Relaxed point defects in C3HB2N2 (P-3m1)

Each is one defect in a periodic cell, named by the atoms that it adds and removes. Nearby atoms may have rearranged, and its site needn't be the most stable one. Unless it was free, the lattice is the bulk crystal's, which may come from another functional.

One C vacancy (B48C71H24N48, charge +1, atomic moments summing to 0.7 μB), loosely relaxed in r2SCAN+rVV10:
191
Lattice="7.5197 4.3415 0 0 8.683 0 0 0 21.8607" pbc="T T T"
C -0.001 1.455 0.287
C 1.255 3.616 0.275
C 3.755 3.614 0.273
C 0 5.784 0.273
C 2.508 5.78 0.273
C 5.016 5.785 0.276
C 1.251 7.954 0.276
C 3.759 7.955 0.275
C 6.265 7.959 0.275
C 2.504 10.123 0.278
C 5.014 10.125 0.272
C 6.282 12.3 0.278
C 6.118 12.195 1.741
C 2.488 1.441 1.824
C 1.256 3.621 1.822
C 3.745 3.598 1.814
C 0.005 5.783 1.819
C 2.523 5.773 1.819
C 5.023 5.791 1.821
C 7.507 5.855 1.82
C 1.368 7.862 1.755
C 3.764 7.954 1.82
C 6.261 7.974 1.823
C 4.99 10.121 1.812
H 7.504 4.816 2.221
C 1.252 2.182 2.324
C 0.002 4.346 2.317
C 2.516 4.337 2.321
C 5.047 4.344 2.324
C 1.253 6.507 2.318
C 3.766 6.506 2.321
C 6.263 6.535 2.323
C 2.48 8.681 2.324
C 5.016 8.693 2.323
C 3.753 10.846 2.318
C 6.292 10.864 2.32
H 1.253 2.186 3.427
H 0.003 4.347 3.422
H 2.516 4.336 3.425
H 5.05 4.305 3.424
H 1.266 6.528 3.421
H 3.763 6.509 3.426
H 6.261 6.539 3.427
H 2.469 8.657 3.426
H 5.011 8.696 3.426
H 3.755 10.844 3.422
H 6.259 10.88 3.421
B 0.017 1.441 5.994
N 0.015 2.889 5.989
N 2.522 2.889 5.99
B 1.27 3.612 6.005
B 3.776 3.612 6.002
N 1.268 5.06 5.99
N 3.775 5.06 5.988
N 6.281 5.061 5.978
B 0.017 5.783 6.001
B 2.523 5.783 6.003
B 5.03 5.784 6.001
N 0.015 7.23 5.978
N 2.521 7.231 5.986
N 5.028 7.231 5.991
B 1.269 7.954 5.993
B 3.776 7.953 6.004
B 6.284 7.954 6.005
N 1.268 9.402 5.98
N 3.775 9.401 5.989
N 6.281 9.402 5.989
B 2.523 10.124 6.002
B 5.03 10.124 6.003
N 5.028 11.572 5.981
B 6.284 12.296 5.992
B 1.224 0.739 9.279
N 2.479 1.463 9.274
B 2.477 2.911 9.279
B 4.984 2.91 9.279
N 1.225 3.633 9.274
N 3.732 3.634 9.274
N 6.239 3.633 9.273
B 1.224 5.081 9.279
B 3.731 5.081 9.279
B 6.237 5.081 9.278
N 2.479 5.804 9.274
N 4.986 5.804 9.274
N 7.492 5.804 9.274
B 2.477 7.252 9.279
B 4.984 7.252 9.279
B 7.49 7.251 9.279
N 1.225 7.974 9.274
N 3.732 7.975 9.274
N 6.239 7.975 9.274
B 3.73 9.422 9.279
B 6.236 9.422 9.279
N 4.985 10.146 9.274
N 7.491 10.145 9.274
B 7.49 11.593 9.279
B 0.03 1.43 12.573
N 0.028 2.878 12.577
N 2.534 2.878 12.577
B 1.283 3.601 12.573
B 3.789 3.601 12.573
N 1.281 5.049 12.577
N 3.788 5.049 12.577
N 6.295 5.048 12.576
B 0.029 5.771 12.573
B 2.536 5.772 12.573
B 5.043 5.771 12.573
N 0.028 7.219 12.577
N 2.535 7.219 12.577
N 5.041 7.219 12.577
B 1.283 7.942 12.573
B 3.79 7.942 12.573
B 6.296 7.942 12.573
N 1.282 9.39 12.577
N 3.788 9.39 12.577
N 6.294 9.39 12.577
B 2.536 10.113 12.573
B 5.043 10.113 12.573
N 5.041 11.561 12.577
B 6.296 12.284 12.573
B 1.235 0.729 15.86
N 2.49 1.452 15.872
B 2.488 2.9 15.86
B 4.995 2.899 15.86
N 1.236 3.622 15.871
N 3.743 3.622 15.872
N 6.25 3.622 15.871
B 1.235 5.07 15.86
B 3.741 5.07 15.86
B 6.248 5.07 15.86
N 2.49 5.793 15.871
N 4.996 5.793 15.871
N 7.503 5.793 15.871
B 2.488 7.241 15.86
B 4.995 7.241 15.86
B 7.501 7.241 15.86
N 1.236 7.964 15.871
N 3.743 7.964 15.871
N 6.249 7.964 15.871
B 3.741 9.411 15.86
B 6.248 9.411 15.86
N 4.996 10.135 15.872
N 7.503 10.134 15.871
B 7.501 11.582 15.86
H 1.252 2.16 18.476
H 0.001 4.337 18.472
H 2.51 4.335 18.471
H 5.022 4.339 18.474
H 1.253 6.508 18.47
H 3.767 6.504 18.468
H 6.269 6.501 18.475
H 0.002 8.682 18.478
H 2.501 8.682 18.474
H 5.012 8.676 18.472
H 3.76 10.85 18.475
H 6.268 10.851 18.471
C 1.253 2.163 19.581
C 0.002 4.338 19.577
C 2.509 4.336 19.576
C 5.017 4.338 19.578
C 1.255 6.508 19.575
C 3.767 6.504 19.572
C 6.269 6.506 19.58
C 0.002 8.678 19.583
C 2.505 8.678 19.578
C 5.014 8.677 19.577
C 3.757 10.847 19.58
C 6.269 10.85 19.575
C 0 2.891 20.068
C 2.505 2.89 20.068
C 1.255 5.061 20.066
C 3.761 5.059 20.068
C 6.269 5.06 20.076
C 0.001 7.231 20.071
C 2.51 7.229 20.06
C 5.015 7.23 20.069
C 1.253 9.401 20.078
C 3.759 9.4 20.068
C 6.266 9.403 20.066
C 5.015 11.574 20.064
C 1.248 0.722 21.629
C -0.001 2.899 21.614
C 2.5 2.885 21.616
C 1.253 5.06 21.614
C 3.763 5.061 21.616
C 6.268 5.067 21.626
C 0.004 7.225 21.617
C 2.523 7.22 21.603
C 5.016 7.233 21.617
C 3.756 9.4 21.616
C 6.267 9.401 21.614
C 4.989 11.561 21.608

One H vacancy (B48C72H23N48, charge -1), loosely relaxed in r2SCAN+rVV10:
191
Lattice="7.5197 4.3415 0 0 8.683 0 0 0 21.8607" pbc="T T T"
C 0 1.446 0.268
C 2.505 1.447 0.263
C 1.252 3.618 0.259
C 3.76 3.618 0.259
C 6.267 3.619 0.268
C 0 5.79 0.263
C 2.506 5.79 0.259
C 5.014 5.788 0.263
C 1.252 7.96 0.268
C 3.759 7.959 0.259
C 6.267 7.959 0.259
C 5.013 10.132 0.259
C -0.001 1.421 1.835
C 2.503 1.446 1.813
C 1.252 3.615 1.808
C 3.763 3.619 1.808
C 6.289 3.632 1.835
C -0.001 5.792 1.813
C 2.504 5.792 1.808
C 5.016 5.787 1.813
C 1.23 7.973 1.834
C 3.756 7.96 1.808
C 6.267 7.957 1.808
C 5.015 10.133 1.808
C 1.247 2.169 2.3
C 3.758 2.171 2.294
C 2.505 4.342 2.292
C 5.015 4.34 2.3
C 1.251 6.518 2.299
C 3.759 6.513 2.294
C 6.269 6.511 2.299
C 2.501 8.682 2.299
C 5.011 8.684 2.292
C 7.518 8.684 2.294
C 6.265 10.859 2.3
C 7.519 4.342 2.356
H 1.247 2.163 3.405
H 3.761 2.173 3.401
H 2.505 4.342 3.399
H 5.021 4.342 3.405
H 1.247 6.522 3.405
H 3.756 6.514 3.401
H 6.27 6.504 3.405
H 2.495 8.684 3.405
H 5.012 8.684 3.399
H 7.518 8.681 3.401
H 6.27 10.862 3.405
B 0.005 1.439 6.011
N 0.003 2.89 6.029
N 2.51 2.892 6.041
B 1.258 3.614 6.028
B 3.766 3.614 6.029
N 1.257 5.062 6.04
N 3.763 5.062 6.04
B 0.005 5.788 6.035
B 2.511 5.786 6.026
B 5.021 5.784 6.034
N 0.003 7.231 6.05
N 2.509 7.234 6.025
N 5.016 7.233 6.039
B 1.254 7.958 6.008
B 3.764 7.956 6.026
B 6.272 7.955 6.028
N 1.258 9.405 6.05
N 3.764 9.404 6.04
N 6.27 9.403 6.04
B 2.509 10.125 6.035
B 5.019 10.127 6.029
N 5.017 11.575 6.031
B 6.275 12.3 6.013
N 6.268 5.063 6.051
B 1.243 0.741 9.294
N 2.498 1.464 9.302
B 2.497 2.912 9.295
B 5.003 2.912 9.295
N 1.245 3.635 9.302
N 3.751 3.635 9.302
N 6.258 3.635 9.305
B 1.243 5.083 9.295
B 3.75 5.083 9.295
B 6.256 5.083 9.295
N 2.498 5.806 9.302
N 5.004 5.806 9.303
N 7.511 5.806 9.304
B 2.496 7.254 9.295
B 5.003 7.253 9.295
B 7.51 7.253 9.295
N 1.245 7.977 9.304
N 3.751 7.977 9.301
N 6.258 7.977 9.302
B 3.75 9.424 9.295
B 6.256 9.424 9.295
N 5.004 10.147 9.302
N 7.511 10.147 9.303
B 7.51 11.595 9.295
N 2.503 2.871 12.56
B 1.251 3.594 12.559
B 3.758 3.594 12.559
N 1.25 5.041 12.56
N 3.757 5.041 12.559
N 6.263 5.042 12.56
B 2.504 5.764 12.559
B 5.011 5.764 12.559
B 7.517 5.764 12.559
N 2.503 7.212 12.559
N 5.01 7.212 12.559
N 7.516 7.212 12.56
B 1.251 7.935 12.559
B 3.758 7.935 12.559
B 6.264 7.935 12.559
N 1.25 9.383 12.56
N 3.757 9.383 12.559
N 6.263 9.383 12.56
B 2.504 10.106 12.559
B 5.011 10.106 12.559
B 7.518 10.106 12.559
N 5.01 11.554 12.56
N 7.516 11.554 12.56
B 6.264 12.277 12.559
B 1.259 0.733 15.813
N 0.008 1.456 15.808
N 2.514 1.456 15.808
B 0.006 2.904 15.814
B 2.513 2.904 15.814
B 5.019 2.904 15.814
N 1.261 3.627 15.808
N 3.768 3.627 15.809
N 6.274 3.627 15.808
B 1.259 5.075 15.814
B 3.766 5.075 15.815
B 6.273 5.075 15.815
N 0.008 5.798 15.808
N 2.514 5.798 15.809
N 5.021 5.798 15.809
B 0.006 7.245 15.813
B 2.513 7.245 15.814
B 5.019 7.245 15.815
N 1.261 7.968 15.808
N 3.768 7.968 15.809
N 6.274 7.968 15.809
B 3.766 9.416 15.814
B 6.273 9.416 15.814
N 5.021 10.139 15.808
H 1.257 2.168 18.461
H 0.003 4.344 18.46
H 2.509 4.341 18.462
H 5.018 4.343 18.461
H 1.254 6.512 18.461
H 3.764 6.51 18.46
H 6.268 6.509 18.461
H 0.001 8.683 18.462
H 2.508 8.684 18.461
H 5.016 8.682 18.462
H 3.76 10.851 18.46
H 6.271 10.854 18.461
C 1.255 2.169 19.57
C 0.003 4.341 19.569
C 2.509 4.341 19.571
C 5.017 4.341 19.571
C 1.255 6.512 19.571
C 3.762 6.511 19.569
C 6.269 6.511 19.571
C 0.002 8.682 19.572
C 2.508 8.682 19.57
C 5.016 8.682 19.571
C 3.763 10.853 19.569
C 6.269 10.854 19.571
C 0.001 2.894 20.058
C 2.507 2.894 20.058
C 1.254 5.065 20.058
C 3.762 5.065 20.058
C 6.268 5.064 20.061
C 0.001 7.236 20.06
C 2.508 7.236 20.058
C 5.015 7.235 20.058
C 1.254 9.406 20.06
C 3.76 9.406 20.058
C 6.268 9.407 20.058
C 5.014 11.577 20.058
C 0.001 2.89 21.608
C 2.507 2.893 21.609
C 1.254 5.065 21.608
C 3.762 5.065 21.608
C 6.269 5.064 21.613
C 0.001 7.237 21.613
C 2.504 7.238 21.609
C 5.015 7.235 21.608
C 1.253 9.406 21.613
C 3.76 9.407 21.608
C 6.268 9.407 21.608
C 5.018 11.579 21.609

One N vacancy (B48C72H24N47, charge +1), loosely relaxed in r2SCAN+rVV10:
191
Lattice="7.5197 4.3415 0 0 8.683 0 0 0 21.8607" pbc="T T T"
C 0 1.447 0.255
C 2.506 1.448 0.255
C 1.252 3.618 0.255
C 3.759 3.618 0.255
C 6.266 3.619 0.255
C 2.506 5.79 0.255
C 5.012 5.789 0.255
C 1.252 7.96 0.255
C 3.759 7.959 0.255
C 6.266 7.96 0.255
C 5.012 10.131 0.255
C 7.518 10.131 0.255
C 0 1.447 1.804
C 2.507 1.447 1.804
C 1.254 3.618 1.805
C 3.76 3.618 1.805
C 6.267 3.618 1.805
C 0 5.788 1.804
C 2.507 5.789 1.804
C 5.014 5.789 1.805
C 1.254 7.96 1.805
C 3.76 7.96 1.805
C 6.267 7.96 1.805
C 5.014 10.13 1.804
C 1.252 2.171 2.291
C 3.759 2.171 2.291
C 2.506 4.342 2.291
C 5.012 4.342 2.291
C 7.519 4.342 2.291
C 1.252 6.513 2.291
C 3.759 6.513 2.291
C 6.266 6.513 2.291
C 2.506 8.684 2.292
C 5.012 8.684 2.292
C 7.519 8.683 2.291
C 6.266 10.854 2.291
H -0.001 0.001 3.399
H 1.253 2.171 3.4
H 3.759 2.171 3.399
H -0.001 4.342 3.4
H 2.506 4.342 3.4
H 5.012 4.342 3.399
H 1.253 6.513 3.399
H 3.759 6.513 3.399
H 6.266 6.512 3.399
H 2.506 8.684 3.4
H 5.012 8.683 3.4
H 6.266 10.854 3.399
B 0.006 1.446 6.06
N 0.004 2.894 6.08
N 2.51 2.894 6.071
B 1.26 3.618 6.056
B 3.766 3.618 6.053
N 1.258 5.065 6.068
N 3.764 5.065 6.067
N 6.271 5.065 6.079
B 0.006 5.788 6.054
B 2.513 5.788 6.053
B 5.018 5.788 6.057
N 0.004 7.236 6.072
N 2.511 7.236 6.07
N 5.018 7.236 6.075
B 1.26 7.958 6.058
B 3.766 7.959 6.056
B 6.272 7.96 6.058
N 1.258 9.406 6.081
N 3.764 9.406 6.069
N 6.271 9.407 6.068
B 2.514 10.13 6.058
B 5.019 10.13 6.053
N 5.017 11.578 6.067
B 6.272 12.3 6.056
B 1.235 0.736 9.307
N 2.462 1.472 9.306
B 2.499 2.914 9.307
B 4.996 2.911 9.306
N 1.228 3.6 9.307
N 3.748 3.634 9.306
N 6.272 3.648 9.307
B 1.235 5.073 9.306
B 3.748 5.079 9.307
B 6.255 5.073 9.307
N 2.493 5.803 9.306
N 5.031 5.802 9.307
B 4.995 7.248 9.307
B 7.505 7.242 9.307
B 2.492 7.26 9.306
N 6.264 7.943 9.307
N 1.216 7.989 9.307
N 3.749 7.973 9.306
B 3.734 9.417 9.306
B 6.253 9.414 9.307
N 4.999 10.142 9.306
N 7.506 10.136 9.306
B 7.504 11.578 9.307
N 0.024 2.886 12.529
N 2.53 2.886 12.539
N 1.277 5.057 12.542
N 3.784 5.056 12.542
N 6.29 5.056 12.529
N 0.024 7.227 12.538
N 2.53 7.227 12.541
N 5.037 7.227 12.536
N 1.277 9.398 12.53
N 3.783 9.398 12.541
N 6.29 9.398 12.542
N 5.037 11.569 12.543
B 0.025 1.438 12.55
B 1.279 3.61 12.555
B 3.785 3.609 12.558
B 0.025 5.779 12.558
B 2.532 5.78 12.558
B 5.038 5.78 12.554
B 1.279 7.95 12.554
B 3.785 7.95 12.556
B 6.291 7.951 12.553
B 2.533 10.122 12.554
B 5.038 10.121 12.558
B 6.291 12.291 12.555
B 1.246 0.727 15.814
N 2.501 1.45 15.807
B 2.5 2.898 15.815
B 5.006 2.898 15.815
N 1.248 3.621 15.807
N 3.755 3.621 15.807
N 6.261 3.621 15.807
B 1.246 5.068 15.815
B 3.753 5.069 15.815
B 6.259 5.069 15.814
N 2.501 5.792 15.808
N 5.008 5.792 15.807
N 7.514 5.791 15.805
B 2.499 7.239 15.815
B 5.006 7.239 15.815
B 7.512 7.239 15.814
N 1.247 7.962 15.807
N 3.754 7.962 15.808
N 6.261 7.962 15.807
B 3.753 9.41 15.815
B 6.259 9.41 15.815
N 5.008 10.133 15.808
N 7.514 10.133 15.807
B 7.512 11.58 15.815
H 0 0 18.46
H 1.254 2.171 18.46
H 3.76 2.171 18.46
H 0.001 4.342 18.46
H 2.507 4.342 18.46
H 5.014 4.342 18.46
H 1.254 6.513 18.46
H 3.76 6.512 18.46
H 6.267 6.512 18.46
H 2.507 8.683 18.461
H 5.014 8.683 18.461
H 6.267 10.854 18.46
C 0.001 0 19.567
C 1.254 2.171 19.567
C 3.761 2.171 19.567
C 0.001 4.342 19.567
C 2.507 4.341 19.567
C 5.014 4.342 19.567
C 1.254 6.512 19.567
C 3.761 6.512 19.567
C 6.267 6.512 19.567
C 2.507 8.683 19.568
C 5.014 8.683 19.568
C 6.267 10.854 19.567
C 1.253 0.724 20.054
C -0.001 2.895 20.054
C 2.506 2.895 20.054
C 5.013 2.895 20.054
C 1.253 5.066 20.055
C 3.759 5.066 20.055
C 6.266 5.065 20.054
C 2.506 7.236 20.054
C 5.013 7.236 20.054
C 3.759 9.407 20.055
C 6.266 9.407 20.055
C 7.519 11.578 20.054
C 0.001 2.894 21.603
C 2.507 2.895 21.604
C 5.014 2.895 21.603
C 1.254 5.065 21.604
C 3.76 5.065 21.604
C 6.267 5.065 21.604
C 0.001 7.236 21.604
C 2.507 7.236 21.604
C 5.014 7.236 21.604
C 1.255 9.406 21.604
C 3.761 9.406 21.604
C 6.267 9.406 21.604

One N vacancy (B48C72H24N47, charge -1), loosely relaxed in r2SCAN+rVV10:
191
Lattice="7.5197 4.3415 0 0 8.683 0 0 0 21.8607" pbc="T T T"
C 2.504 1.446 0.248
C -0.001 1.45 0.248
C 1.255 3.617 0.248
C 3.759 3.621 0.247
C 6.264 3.617 0.247
C 2.503 5.788 0.247
C 5.015 5.788 0.247
C 1.254 7.959 0.248
C 3.759 7.962 0.247
C 6.264 7.958 0.248
C 5.015 10.13 0.247
C 7.518 10.133 0.247
C 2.506 1.448 1.798
C 1.253 3.618 1.798
C 3.759 3.618 1.797
C 6.266 3.618 1.798
C -0.001 5.788 1.797
C 2.506 5.789 1.797
C 5.012 5.789 1.798
C 7.519 5.789 1.798
C 1.252 7.96 1.798
C 3.759 7.96 1.797
C 6.266 7.96 1.798
C 5.012 10.13 1.797
C 1.251 2.171 2.286
C 3.758 2.171 2.287
C 2.505 4.342 2.286
C 5.011 4.342 2.286
C 7.518 4.342 2.288
C 1.251 6.513 2.286
C 3.757 6.513 2.287
C 6.264 6.513 2.286
C 2.505 8.684 2.286
C 5.011 8.684 2.287
C 7.518 8.684 2.287
C 6.264 10.854 2.286
H 1.252 2.172 3.394
H 3.759 2.171 3.395
H 2.505 4.343 3.394
H 5.011 4.342 3.394
H 7.518 4.342 3.395
H 1.252 6.512 3.394
H 3.757 6.513 3.395
H 6.264 6.513 3.394
H 2.505 8.684 3.394
H 5.011 8.684 3.395
H 7.518 8.684 3.395
H 6.264 10.854 3.394
B 0.007 1.444 6.046
N 0.005 2.891 6.043
N 2.511 2.891 6.042
B 1.26 3.615 6.045
B 3.766 3.615 6.045
N 1.258 5.062 6.042
N 3.765 5.062 6.042
N 6.272 5.062 6.043
B 0.006 5.785 6.045
B 2.513 5.785 6.045
B 5.02 5.785 6.045
N 0.005 7.233 6.043
N 2.511 7.233 6.043
N 5.018 7.233 6.043
B 1.26 7.956 6.046
B 3.766 7.956 6.045
B 6.273 7.956 6.046
N 1.259 9.404 6.043
N 3.765 9.403 6.043
N 6.271 9.404 6.043
B 2.513 10.127 6.046
B 5.019 10.127 6.045
N 5.018 11.575 6.042
B 6.273 12.298 6.045
B 1.234 0.733 9.316
N 2.489 1.457 9.303
B 2.487 2.905 9.314
B 4.994 2.905 9.313
N 1.236 3.627 9.302
N 3.742 3.628 9.302
N 6.249 3.627 9.302
B 1.234 5.075 9.313
B 3.741 5.076 9.313
B 6.248 5.075 9.315
N 2.489 5.798 9.302
N 4.996 5.798 9.302
N 7.502 5.798 9.301
B 2.487 7.246 9.313
B 4.994 7.246 9.313
B 7.501 7.245 9.316
N 1.235 7.969 9.303
N 3.742 7.969 9.302
N 6.249 7.969 9.302
B 3.74 9.417 9.313
B 6.247 9.416 9.313
N 4.995 10.14 9.301
N 7.502 10.139 9.302
B 7.5 11.587 9.314
B 0.037 1.434 12.63
N 0.035 2.885 12.56
N 2.541 2.881 12.561
B 1.286 3.603 12.575
B 3.794 3.603 12.572
N 1.288 5.053 12.556
N 3.794 5.052 12.558
N 6.299 5.05 12.564
B 0.036 5.777 12.57
B 2.543 5.775 12.568
B 5.052 5.773 12.576
N 0.035 7.223 12.56
N 2.542 7.222 12.555
N 5.049 7.222 12.558
B 1.29 7.949 12.575
B 3.798 7.945 12.569
B 6.305 7.945 12.575
N 1.291 9.392 12.559
N 3.795 9.393 12.555
N 6.301 9.394 12.556
B 2.54 10.115 12.575
B 5.049 10.117 12.568
N 5.047 11.564 12.558
B 6.302 12.29 12.576
B 1.027 0.847 15.825
N 2.41 1.481 15.839
B 2.493 2.912 15.841
B 5.026 2.933 15.84
N 1.218 3.557 15.848
N 3.763 3.643 15.838
B 1.219 5.022 15.838
B 3.776 5.095 15.839
N 2.48 5.798 15.839
N 5.054 5.821 15.847
B 7.487 7.029 15.848
B 2.439 7.282 15.834
B 4.972 7.253 15.84
N 6.254 7.899 15.836
N 1.175 8.018 15.832
N 3.711 7.986 15.837
B 3.679 9.438 15.837
B 6.248 9.368 15.835
N 4.989 10.138 15.838
N 7.497 10.11 15.836
B 7.493 11.574 15.84
N 6.294 3.669 15.853
B 6.421 5.183 15.873
H 0.002 0.014 18.449
H 1.242 2.162 18.448
H 0.002 4.333 18.45
H 2.508 4.339 18.449
H 5.022 4.346 18.449
H 1.254 6.514 18.449
H 3.764 6.513 18.45
H 6.281 6.504 18.447
H 2.501 8.687 18.448
H 5.015 8.68 18.449
H 6.269 10.854 18.449
H 3.76 2.17 18.45
C 1.255 2.17 19.552
C 0.002 4.339 19.554
C 2.509 4.341 19.553
C 5.017 4.342 19.553
C 1.255 6.511 19.554
C 3.762 6.512 19.555
C 6.268 6.512 19.553
C 0.002 8.682 19.554
C 2.507 8.683 19.553
C 5.014 8.682 19.554
C 3.762 10.854 19.555
C 6.269 10.853 19.553
C 1.253 0.724 20.045
C 0.001 2.892 20.045
C 2.506 2.894 20.044
C 5.015 2.895 20.043
C 1.254 5.064 20.043
C 3.761 5.065 20.043
C 6.268 5.066 20.045
C 0.001 7.236 20.044
C 2.507 7.236 20.043
C 5.015 7.236 20.044
C 3.759 9.407 20.043
C 6.267 9.406 20.043
C 1.252 0.722 21.594
C 0.001 2.897 21.593
C 2.51 2.893 21.593
C 5.012 2.893 21.593
C 1.252 5.063 21.593
C 3.761 5.068 21.593
C 6.269 5.064 21.594
C 0.001 7.238 21.593
C 2.509 7.234 21.593
C 5.012 7.235 21.593
C 3.761 9.409 21.593
C 6.269 9.405 21.593

One interstitial C atom (B48C73H24N48, charge +2), loosely relaxed in r2SCAN+rVV10:
193
Lattice="7.5197 4.3415 0 0 8.683 0 0 0 21.8607" pbc="T T T"
C 1.24 3.593 0.246
C 6.277 3.64 0.246
C 4.949 5.812 0.225
C 6.21 8 0.225
C 3.757 3.619 0.254
C 2.494 5.769 0.254
C 1.279 7.888 0.322
C 3.752 7.964 0.261
C 2.578 10.141 0.323
C 5.024 10.147 0.254
C 7.517 10.131 0.254
C 0.389 1.22 0.785
C 1.263 3.598 1.827
C 3.783 3.607 1.805
C 0.02 5.77 1.804
C 2.531 5.76 1.799
C 5.041 5.771 1.787
C 3.787 7.942 1.812
C 6.294 7.942 1.787
C 5.049 10.121 1.8
C 6.287 12.299 1.828
C 1.291 7.898 1.889
C 2.577 10.126 1.889
C 0.1 1.387 2.16
C 0.01 4.326 2.297
C 2.532 4.327 2.293
C 5.03 4.337 2.296
C 1.288 6.453 2.33
C 3.786 6.491 2.29
C 6.28 6.502 2.345
C 5.042 8.668 2.289
C 3.827 10.85 2.33
C 6.29 10.836 2.293
C 2.552 8.655 2.351
C 1.375 2.199 2.476
C 0.034 8.559 2.478
H 2.526 4.338 3.397
H 5.013 4.359 3.4
H 1.288 6.401 3.432
H 3.792 6.477 3.394
H 6.136 6.585 3.435
H 5.057 8.669 3.393
H 7.503 8.671 3.4
H 6.278 10.835 3.397
H 3.872 10.876 3.433
H 2.582 8.637 3.454
H 1.495 2.315 3.566
H 7.515 12.739 3.568
B 0.01 1.444 6.018
N 0.009 2.891 5.993
N 2.514 2.891 5.996
B 1.263 3.615 6.021
B 3.77 3.615 6.019
N 1.261 5.062 5.998
N 3.768 5.062 5.996
N 6.275 5.062 5.993
B 0.009 5.785 6.019
B 2.517 5.785 6.02
B 5.023 5.785 6.017
N 0.008 7.233 5.996
N 2.515 7.233 5.999
N 5.022 7.233 5.993
B 1.264 7.956 6.023
B 3.77 7.956 6.02
B 6.276 7.956 6.017
N 1.262 9.404 5.997
N 3.768 9.403 5.999
N 6.274 9.404 5.996
B 2.517 10.126 6.023
B 5.023 10.127 6.02
N 5.021 11.575 5.998
B 6.276 12.297 6.021
B 1.227 0.734 9.289
N 2.481 1.458 9.28
B 2.48 2.906 9.288
B 4.986 2.906 9.288
N 1.228 3.628 9.279
N 3.735 3.629 9.279
N 6.241 3.629 9.279
B 1.226 5.076 9.288
B 3.733 5.076 9.288
B 6.24 5.076 9.288
N 2.481 5.799 9.279
N 4.988 5.799 9.278
N 7.495 5.799 9.279
B 2.48 7.247 9.288
B 4.986 7.247 9.288
B 7.493 7.247 9.288
N 1.228 7.97 9.28
N 3.734 7.97 9.28
N 6.241 7.97 9.279
B 3.733 9.417 9.288
B 6.239 9.418 9.288
N 4.988 10.141 9.279
N 7.494 10.14 9.279
B 7.493 11.588 9.288
B 0.027 1.435 12.57
N 0.026 2.883 12.577
N 2.532 2.883 12.578
B 1.28 3.606 12.57
B 3.787 3.606 12.571
N 1.279 5.054 12.578
N 3.786 5.054 12.578
N 6.292 5.054 12.577
B 0.027 5.777 12.571
B 2.534 5.777 12.571
B 5.04 5.776 12.57
N 0.026 7.224 12.578
N 2.532 7.224 12.578
N 5.039 7.224 12.577
B 1.28 7.947 12.571
B 3.787 7.947 12.571
B 6.293 7.947 12.57
N 1.279 9.395 12.578
N 3.785 9.395 12.578
N 6.292 9.395 12.578
B 2.534 10.118 12.571
B 5.04 10.118 12.571
N 5.039 11.566 12.578
B 6.293 12.289 12.57
B 1.244 0.727 15.848
B 2.497 2.899 15.844
B 5.003 2.898 15.841
B 1.244 5.069 15.841
B 3.75 5.069 15.84
B 6.256 5.068 15.844
B 2.497 7.239 15.845
B 5.003 7.24 15.84
B 7.51 7.24 15.844
B 3.75 9.41 15.845
B 6.256 9.41 15.84
B 7.51 11.58 15.844
N 2.498 1.451 15.871
N 1.245 3.621 15.865
N 3.752 3.621 15.862
N 6.258 3.621 15.865
N 2.498 5.792 15.863
N 5.005 5.792 15.862
N 7.512 5.792 15.871
N 1.245 7.963 15.871
N 3.751 7.963 15.865
N 6.258 7.962 15.863
N 5.005 10.133 15.863
N 7.511 10.133 15.863
H 6.157 6.576 18.339
H 1.299 2.093 18.449
H 2.467 4.326 18.439
H 4.865 4.274 18.364
H 3.69 6.543 18.434
H 0.09 8.68 18.449
H 4.951 8.727 18.434
H 7.503 8.841 18.365
H 6.26 10.894 18.438
H 3.731 2.159 18.455
H 1.248 6.541 18.454
H 2.435 8.723 18.501
C 6.21 6.544 19.438
C 1.236 2.183 19.546
C 2.472 4.347 19.543
C 4.941 4.329 19.462
C 7.5 4.348 19.547
C 3.718 6.531 19.538
C 4.975 8.708 19.537
C 7.494 8.749 19.464
C 6.244 10.879 19.542
C 3.734 2.174 19.559
C 1.236 6.531 19.558
C 2.471 8.702 19.604
C 6.185 5.063 19.885
C 7.48 7.305 19.886
C 2.485 2.9 20.048
C 4.988 2.907 20.029
C 1.229 5.08 20.029
C 3.721 5.073 20.015
C 4.975 7.257 20.008
C 6.239 9.434 20.016
C 7.503 11.591 20.049
C 1.203 0.751 20.101
C 2.476 7.248 20.065
C 3.733 9.425 20.065
C 6.133 5.062 21.424
C 7.455 7.352 21.424
C 2.502 2.885 21.6
C 5.008 2.908 21.589
C 1.237 5.058 21.589
C 3.728 5.059 21.575
C 0.003 7.245 21.601
C 2.512 7.217 21.612
C 4.974 7.256 21.569
C 3.776 9.411 21.612
C 6.257 9.434 21.575
C 7.108 6.026 21.738
C 1.354 9.346 21.722
